Relaxed structures from a DFT study of Mg on Ga's site at the Ga core of the 30° Shockley partial in GaAs (F-43m)

They can include metastable forms and reference structures, such as a clean host or a free molecule. Learned potentials proposed many of the starting structures, and made any amorphous part.

The defect in the dipole's cell (As288Ga287Mg, charge +1), relaxed in r2SCAN:
576
Lattice="21.4436 -19.6645 0.9696 20.3312 19.6645 -0.8532 0 0 16.0337" pbc="T T T"
As 12.494 9.401 -0.353
Ga 28.722 10.225 -0.288
As 17.197 6.131 -0.178
Ga 26.454 6.944 -0.189
As 19.488 9.395 -0.164
As 26.424 9.393 -0.204
Ga 14.829 10.21 -0.234
Ga 21.804 10.207 -0.156
As 14.854 12.672 -0.215
Ga 24.114 13.478 -0.154
As 21.911 2.851 -0.056
Ga 17.264 3.681 -0.108
Ga 24.212 3.67 -0.074
As 24.151 6.122 -0.14
Ga 19.516 6.941 -0.144
As 21.804 12.662 -0.129
Ga 17.186 13.484 -0.142
As 17.251 15.941 -0.067
As 24.136 15.932 -0.085
Ga 19.582 16.777 -0.035
As 12.972 -0.456 0.145
As 19.729 -0.415 0.076
Ga 15.218 0.414 0.061
Ga 22.03 0.4 0.063
Ga 19.868 -2.865 0.188
Ga 12.989 -2.916 0.289
Ga 26.84 -2.875 0.267
As 29.285 -6.954 0.416
As 31.625 -3.612 0.425
Ga 10.729 -6.302 0.467
Ga 31.614 -6.093 0.511
As 10.758 -3.894 0.474
As 8.392 -7.006 0.592
Ga 6.1 -2.9 0.714
Ga 33.982 -2.806 0.828
As 6.141 -0.427 0.851
Ga 3.903 0.443 0.953
As 41.222 -0.423 1.077
As 34.109 -0.34 1.148
Ga 38.937 0.419 1.13
As 4.222 2.884 1.195
Ga 6.584 3.684 1.264
As 6.638 6.14 1.37
Ga 34.486 3.751 1.478
As 34.526 6.193 1.521
Ga 8.983 6.923 1.562
Ga 11.328 10.243 1.626
As 11.429 2.807 1.686
As 32.176 3.02 1.672
As 13.691 6.127 1.727
Ga 29.887 7.037 1.702
As 29.884 9.465 1.708
As 9.583 -0.621 1.762
Ga 13.745 3.672 1.804
As 27.614 6.144 1.811
Ga 16.019 6.942 1.81
As 16.002 9.398 1.783
As 22.96 9.39 1.846
Ga 18.326 10.211 1.837
Ga 25.268 10.205 1.81
As 25.261 12.655 1.833
As 18.436 2.857 1.922
As 25.376 2.858 1.938
Ga 20.746 3.671 1.937
Ga 27.67 3.688 1.874
As 20.68 6.123 1.871
Ga 22.991 6.937 1.864
As 18.341 12.667 1.864
Ga 20.66 13.486 1.885
Ga 23.027 16.774 1.948
As 30.009 -0.416 2.015
As 20.711 15.942 1.96
As 16.283 -0.413 2.122
As 23.188 -0.425 2.087
Ga 11.767 0.395 2.078
Ga 18.582 0.409 2.084
Ga 25.47 0.405 2.075
As 18.734 -16.784 2.186
Ga 21.047 -15.954 2.16
As 21.109 -13.501 2.243
As 21.037 -3.688 2.203
Ga 16.412 -2.865 2.223
Ga 23.347 -2.876 2.212
Ga 16.499 -12.662 2.3
Ga 23.429 -12.685 2.258
As 16.502 -10.214 2.33
As 23.449 -10.23 2.291
Ga 18.811 -9.403 2.288
Ga 25.773 -9.42 2.338
As 18.787 -6.952 2.277
As 25.762 -6.964 2.317
Ga 21.098 -6.14 2.265
As 14.119 -3.699 2.309
As 28.042 -3.689 2.308
Ga 30.359 -2.832 2.349
Ga 14.157 -6.151 2.352
Ga 28.086 -6.146 2.391
Ga 9.556 -3.009 2.406
Ga 32.135 0.675 2.365
As 30.449 -10.266 2.492
Ga 11.874 -9.426 2.467
As 11.862 -6.987 2.495
As 32.79 -6.944 2.546
Ga 7.232 -6.2 2.612
Ga 35.13 -6.151 2.741
As 7.25 -3.756 2.664
Ga 7.493 0.413 2.741
As 35.184 -3.686 2.808
Ga 37.541 -2.888 2.909
As 2.838 -0.426 2.962
Ga 0.558 0.423 3.01
As 37.767 -0.43 3.098
Ga 35.485 0.393 3.144
As 7.798 2.825 3.257
As 35.617 2.869 3.43
Ga 33.379 6.998 3.548
Ga 10.172 3.583 3.612
As 10.165 6.067 3.599
Ga 31.078 3.859 3.698
As 31.049 6.272 3.687
Ga 12.494 6.925 3.705
As 12.495 9.399 3.655
Ga 28.728 10.242 3.731
As 17.191 6.124 3.832
Ga 26.457 6.955 3.818
As 19.489 9.394 3.845
As 26.429 9.405 3.807
Ga 14.827 10.215 3.771
As 14.847 12.679 3.787
As 14.929 2.854 3.853
As 28.841 2.867 3.866
Ga 17.255 3.671 3.905
Ga 24.218 3.676 3.934
As 24.156 6.128 3.871
Ga 19.512 6.939 3.866
Ga 21.806 10.211 3.853
As 21.815 12.668 3.879
Ga 17.179 13.486 3.868
Ga 24.129 13.488 3.855
As 17.235 15.944 3.944
As 24.18 15.947 3.922
Ga 28.911 0.389 4.044
As 21.918 2.855 3.955
Ga 19.565 16.775 3.974
As 19.763 -0.417 4.088
As 26.629 -0.423 4.099
Ga 15.06 0.411 4.095
Ga 22.053 0.405 4.082
As 22.19 -16.781 4.156
Ga 17.584 -15.954 4.205
Ga 24.518 -15.951 4.175
As 17.578 -3.688 4.225
As 24.528 -3.694 4.238
Ga 19.879 -2.868 4.2
As 12.735 -0.434 4.201
As 17.641 -13.498 4.285
As 24.587 -13.498 4.265
Ga 19.954 -12.679 4.255
Ga 26.919 -12.688 4.333
As 19.966 -10.223 4.289
Ga 15.351 -9.405 4.346
Ga 22.283 -9.41 4.291
As 15.328 -6.959 4.34
As 22.265 -6.956 4.277
Ga 17.632 -6.139 4.283
Ga 24.585 -6.148 4.306
Ga 12.941 -2.881 4.302
Ga 26.843 -2.87 4.276
As 13.05 -10.234 4.433
As 26.951 -10.227 4.356
As 29.296 -6.94 4.419
As 31.656 -3.59 4.416
Ga 29.285 -9.415 4.468
Ga 10.669 -6.134 4.487
Ga 31.625 -6.077 4.511
As 10.637 -3.657 4.499
As 8.38 -6.98 4.608
Ga 6.169 -2.902 4.717
Ga 34.039 -2.856 4.821
As 6.416 -0.439 4.812
Ga 4.091 0.417 4.928
Ga 32.259 0.657 4.864
As 41.158 -0.424 5.095
Ga 38.878 0.422 5.145
As 34.391 -0.431 5.186
As 4.25 2.873 5.194
Ga 6.599 3.675 5.257
As 6.648 6.136 5.366
Ga 34.518 3.771 5.457
As 34.54 6.206 5.529
As 32.239 2.983 5.64
Ga 8.988 6.924 5.563
Ga 11.328 10.246 5.631
As 11.387 2.784 5.717
As 13.678 6.111 5.74
Ga 29.899 7.015 5.714
As 29.889 9.45 5.719
Ga 13.724 3.648 5.822
Ga 27.671 3.689 5.849
As 27.618 6.143 5.816
Ga 16.009 6.934 5.818
As 15.997 9.393 5.787
Ga 18.323 10.208 5.844
Ga 25.265 10.201 5.821
As 25.255 12.65 5.849
As 18.439 2.858 5.929
As 25.381 2.857 5.946
Ga 20.748 3.673 5.944
As 20.68 6.125 5.879
Ga 22.99 6.938 5.872
As 22.958 9.389 5.856
As 18.34 12.666 5.869
Ga 20.66 13.487 5.889
Ga 23.031 16.782 5.942
As 30.266 -0.347 6.007
As 20.714 15.945 5.959
As 16.302 -0.42 6.071
As 23.211 -0.42 6.109
Ga 18.591 0.409 6.061
Ga 25.504 0.405 6.093
As 18.724 -16.782 6.191
Ga 21.041 -15.95 6.168
As 21.045 -3.684 6.218
Ga 16.411 -2.871 6.217
Ga 23.357 -2.871 6.225
As 21.106 -13.496 6.251
Ga 16.512 -12.655 6.305
Ga 23.426 -12.674 6.267
As 16.507 -10.209 6.342
As 23.452 -10.219 6.298
Ga 18.817 -9.398 6.299
Ga 25.779 -9.408 6.348
As 18.79 -6.947 6.29
As 25.777 -6.949 6.324
Ga 14.161 -6.157 6.345
Ga 21.103 -6.136 6.277
As 14.119 -3.706 6.287
As 28.077 -3.664 6.307
Ga 30.399 -2.791 6.336
Ga 11.627 0.384 6.275
Ga 11.876 -9.437 6.436
As 11.864 -6.998 6.434
Ga 28.105 -6.128 6.396
As 30.451 -10.264 6.497
As 32.791 -6.941 6.552
Ga 7.224 -6.208 6.637
Ga 9.522 -3.006 6.624
As 7.223 -3.77 6.714
Ga 35.134 -6.166 6.759
As 35.19 -3.705 6.834
Ga 37.54 -2.887 6.93
As 2.867 -0.415 6.902
Ga 7.351 0.434 6.942
Ga 0.578 0.424 6.969
As 37.76 -0.426 7.153
Ga 35.498 0.459 7.192
As 9.517 -0.614 7.254
As 7.76 2.852 7.285
As 35.626 2.908 7.437
Ga 10.149 3.601 7.634
As 10.156 6.079 7.61
Ga 33.381 7.011 7.552
Ga 31.081 3.762 7.66
As 31.076 6.203 7.685
Ga 12.489 6.929 7.714
As 12.493 9.403 7.663
Ga 28.722 10.223 7.738
As 17.195 6.134 7.839
Ga 26.454 6.941 7.825
As 26.425 9.391 7.814
Ga 14.829 10.207 7.781
As 14.855 12.668 7.799
As 14.949 2.852 7.86
As 28.826 2.892 7.872
Ga 17.261 3.683 7.909
Ga 24.217 3.673 7.94
As 24.151 6.124 7.879
Ga 19.514 6.943 7.874
As 19.486 9.396 7.854
Ga 21.802 10.21 7.862
As 21.802 12.664 7.889
Ga 17.186 13.485 7.876
Ga 24.112 13.48 7.865
As 24.135 15.933 7.934
Ga 29.032 0.451 7.987
As 21.915 2.852 7.962
As 17.25 15.944 7.954
Ga 19.583 16.778 7.983
As 19.732 -0.414 8.099
As 26.736 -0.412 8.09
Ga 15.213 0.414 8.079
Ga 22.035 0.401 8.089
As 22.193 -16.781 8.156
Ga 24.524 -15.954 8.173
Ga 17.604 -15.944 8.22
As 17.564 -3.682 8.234
As 24.553 -3.681 8.245
Ga 19.869 -2.864 8.206
As 12.969 -0.456 8.163
As 17.648 -13.49 8.295
As 24.589 -13.499 8.264
Ga 19.96 -12.673 8.266
Ga 26.924 -12.697 8.334
As 19.974 -10.218 8.298
Ga 22.291 -9.404 8.301
As 22.277 -6.949 8.285
Ga 17.622 -6.134 8.292
Ga 24.599 -6.137 8.313
Ga 12.987 -2.917 8.306
Ga 26.878 -2.865 8.28
As 13.031 -10.209 8.441
As 26.952 -10.233 8.362
Ga 15.342 -9.402 8.354
As 15.314 -6.953 8.351
As 29.294 -6.943 8.429
As 31.638 -3.604 8.425
Ga 29.284 -9.419 8.475
Ga 10.728 -6.303 8.485
Ga 31.624 -6.092 8.522
As 10.756 -3.895 8.492
As 8.391 -7.007 8.614
Ga 6.098 -2.898 8.733
Ga 34.002 -2.89 8.828
As 6.138 -0.425 8.87
Ga 3.901 0.444 8.972
As 41.228 -0.422 9.098
As 34.297 -0.425 9.154
Ga 38.946 0.423 9.15
As 4.221 2.885 9.212
Ga 6.583 3.685 9.28
As 6.637 6.141 9.386
Ga 34.55 3.778 9.483
As 34.537 6.211 9.536
Ga 32.232 0.661 9.639
Ga 8.982 6.923 9.578
Ga 11.326 10.243 9.642
As 11.428 2.808 9.703
As 32.231 3.044 9.7
As 13.689 6.128 9.744
Ga 29.912 6.992 9.708
As 29.894 9.432 9.718
As 9.581 -0.621 9.78
Ga 13.743 3.673 9.821
As 27.623 6.14 9.824
Ga 16.017 6.944 9.828
As 15.999 9.4 9.802
Ga 25.267 10.204 9.826
As 25.261 12.655 9.85
As 18.434 2.858 9.937
As 25.383 2.853 9.95
Ga 27.669 3.689 9.885
As 20.678 6.125 9.887
Ga 22.989 6.939 9.88
As 22.959 9.391 9.862
Ga 18.324 10.212 9.855
As 18.338 12.669 9.883
Ga 20.658 13.487 9.904
Ga 20.744 3.673 9.951
As 20.708 15.943 9.98
Ga 23.025 16.775 9.966
As 16.279 -0.414 10.138
As 23.237 -0.418 10.092
As 30.147 -0.407 10.102
Ga 11.765 0.395 10.096
Ga 18.576 0.409 10.098
Ga 25.541 0.403 10.075
As 18.736 -16.779 10.205
Ga 21.051 -15.95 10.178
As 21.049 -3.682 10.217
Ga 16.41 -2.866 10.239
Ga 23.361 -2.87 10.225
As 21.112 -13.496 10.259
Ga 16.514 -12.654 10.316
Ga 23.433 -12.68 10.274
As 16.507 -10.209 10.346
As 23.455 -10.223 10.307
Ga 18.817 -9.397 10.305
As 25.776 -6.952 10.333
As 18.792 -6.947 10.292
Ga 21.105 -6.134 10.28
As 14.117 -3.702 10.325
As 28.078 -3.672 10.328
Ga 25.78 -9.412 10.355
Ga 14.156 -6.154 10.368
Ga 28.104 -6.136 10.41
Ga 9.555 -3.009 10.423
Ga 30.421 -2.864 10.395
As 30.448 -10.266 10.508
Ga 11.876 -9.435 10.48
As 11.861 -6.994 10.51
As 32.787 -6.944 10.567
Ga 7.231 -6.198 10.63
As 7.249 -3.755 10.682
Ga 35.133 -6.172 10.761
As 35.187 -3.713 10.832
Ga 7.492 0.414 10.758
Ga 37.534 -2.886 10.928
As 2.835 -0.425 10.982
Ga 0.555 0.423 11.033
As 37.756 -0.421 11.114
Ga 35.497 0.464 11.202
As 7.797 2.826 11.274
As 35.618 2.917 11.475
Ga 10.171 3.583 11.629
As 10.164 6.067 11.616
Ga 33.384 6.992 11.572
As 31.067 6.219 11.699
Ga 12.493 6.925 11.722
As 12.493 9.4 11.673
Ga 28.733 10.23 11.736
Ga 31.056 3.79 11.764
As 17.19 6.125 11.849
Ga 26.459 6.951 11.832
As 26.431 9.402 11.819
Ga 14.825 10.215 11.793
As 14.843 12.679 11.816
As 14.928 2.854 11.869
As 28.814 2.876 11.899
Ga 17.254 3.671 11.921
Ga 24.217 3.675 11.945
As 24.157 6.127 11.882
Ga 19.511 6.939 11.883
As 19.488 9.394 11.862
Ga 21.805 10.211 11.87
As 21.815 12.668 11.896
Ga 17.175 13.488 11.886
Ga 24.128 13.488 11.871
As 24.18 15.947 11.939
As 21.918 2.854 11.965
As 17.228 15.947 11.964
Ga 19.559 16.776 11.994
As 19.768 -0.417 12.092
As 26.691 -0.419 12.107
Ga 15.058 0.41 12.111
Ga 22.061 0.403 12.077
Ga 28.981 0.432 12.124
As 22.187 -16.781 12.175
Ga 24.517 -15.952 12.192
Ga 17.598 -15.943 12.232
As 17.579 -3.688 12.239
Ga 19.881 -2.868 12.211
As 12.734 -0.435 12.218
As 17.647 -13.488 12.307
As 24.585 -13.499 12.282
Ga 19.959 -12.673 12.273
Ga 26.918 -12.69 12.349
As 19.97 -10.218 12.306
Ga 22.287 -9.407 12.307
As 22.269 -6.952 12.293
Ga 17.632 -6.139 12.298
Ga 24.59 -6.145 12.321
As 24.539 -3.688 12.251
Ga 12.941 -2.883 12.317
Ga 26.859 -2.873 12.296
As 13.048 -10.239 12.449
As 26.949 -10.229 12.373
Ga 15.35 -9.408 12.363
As 15.328 -6.961 12.356
As 29.293 -6.946 12.443
Ga 29.283 -9.419 12.485
Ga 10.67 -6.138 12.501
Ga 31.622 -6.086 12.539
As 10.637 -3.66 12.515
As 31.661 -3.602 12.473
As 8.382 -6.988 12.618
Ga 6.168 -2.901 12.734
Ga 34.059 -2.861 12.844
As 6.416 -0.439 12.829
Ga 4.091 0.417 12.946
As 34.342 -0.441 13.117
As 41.146 -0.423 13.116
Ga 38.859 0.42 13.173
As 4.25 2.873 13.211
Ga 6.599 3.675 13.274
As 6.647 6.135 13.383
Ga 34.503 3.812 13.52
As 34.55 6.238 13.561
Ga 8.987 6.923 13.58
As 11.388 2.784 13.734
As 32.226 3.06 13.726
Ga 29.903 7.005 13.723
As 29.89 9.442 13.724
Ga 11.327 10.243 13.651
Ga 13.725 3.648 13.839
As 13.678 6.111 13.757
As 27.615 6.146 13.832
Ga 16.009 6.934 13.836
As 15.997 9.393 13.807
Ga 25.267 10.199 13.834
As 18.44 2.857 13.943
Ga 27.653 3.695 13.903
As 20.682 6.123 13.893
Ga 22.992 6.936 13.886
As 22.959 9.387 13.87
Ga 18.323 10.208 13.861
As 25.256 12.648 13.863
As 18.339 12.666 13.885
Ga 20.66 13.487 13.906
As 25.368 2.854 13.959
Ga 20.749 3.672 13.957
As 20.714 15.944 13.976
Ga 23.031 16.781 13.958
As 16.305 -0.42 14.084
As 23.198 -0.423 14.104
Ga 18.596 0.408 14.07
Ga 25.488 0.401 14.082
As 18.72 -16.785 14.218
Ga 21.038 -15.954 14.189
As 21.042 -3.684 14.231
Ga 16.412 -2.871 14.231
Ga 23.353 -2.874 14.235
As 30.075 -0.443 14.153
Mg 32.335 0.602 14.191
As 21.101 -13.5 14.27
Ga 23.421 -12.682 14.284
Ga 16.52 -12.64 14.329
As 23.444 -10.229 14.316
Ga 18.82 -9.393 14.317
As 25.756 -6.97 14.343
As 18.791 -6.944 14.306
Ga 21.102 -6.136 14.291
As 14.12 -3.707 14.303
As 28.036 -3.712 14.336
Ga 11.629 0.384 14.292
As 16.511 -10.197 14.361
Ga 25.769 -9.424 14.366
As 11.865 -6.999 14.45
Ga 14.161 -6.158 14.361
Ga 28.08 -6.162 14.42
Ga 30.346 -2.86 14.394
As 30.449 -10.267 14.515
Ga 11.876 -9.439 14.453
As 32.786 -6.946 14.578
Ga 7.226 -6.211 14.648
Ga 9.524 -3.007 14.639
As 7.225 -3.772 14.727
Ga 35.124 -6.156 14.787
As 35.171 -3.695 14.877
As 2.866 -0.416 14.918
Ga 37.524 -2.892 14.952
Ga 0.575 0.422 14.986
Ga 7.353 0.434 14.958
As 37.728 -0.431 15.179
Ga 35.449 0.421 15.199
As 9.518 -0.615 15.27
As 7.76 2.852 15.302
As 35.609 2.889 15.469
As 10.156 6.079 15.627
Ga 33.367 7.02 15.585
Ga 10.15 3.601 15.651
Ga 31.055 3.826 15.716
As 31.048 6.253 15.728
Ga 12.49 6.928 15.732
As 14.951 2.852 15.876
As 28.81 2.879 15.895
Ga 28.861 0.415 16.044
As 26.601 -0.428 16.121
As 22.194 -16.784 16.174
Ga 17.584 -15.952 16.242
Ga 24.524 -15.956 16.19
As 17.642 -13.496 16.317
As 24.587 -13.503 16.281
Ga 19.954 -12.679 16.285
As 19.968 -10.225 16.316
Ga 22.283 -9.412 16.319
As 22.264 -6.959 16.303
Ga 24.582 -6.15 16.331
Ga 17.622 -6.133 16.309
As 17.563 -3.681 16.25
As 24.525 -3.697 16.262
Ga 26.922 -12.702 16.352
As 26.948 -10.239 16.38
Ga 15.34 -9.398 16.375
As 15.314 -6.95 16.368
As 13.028 -10.201 16.463
Ga 29.281 -9.426 16.494
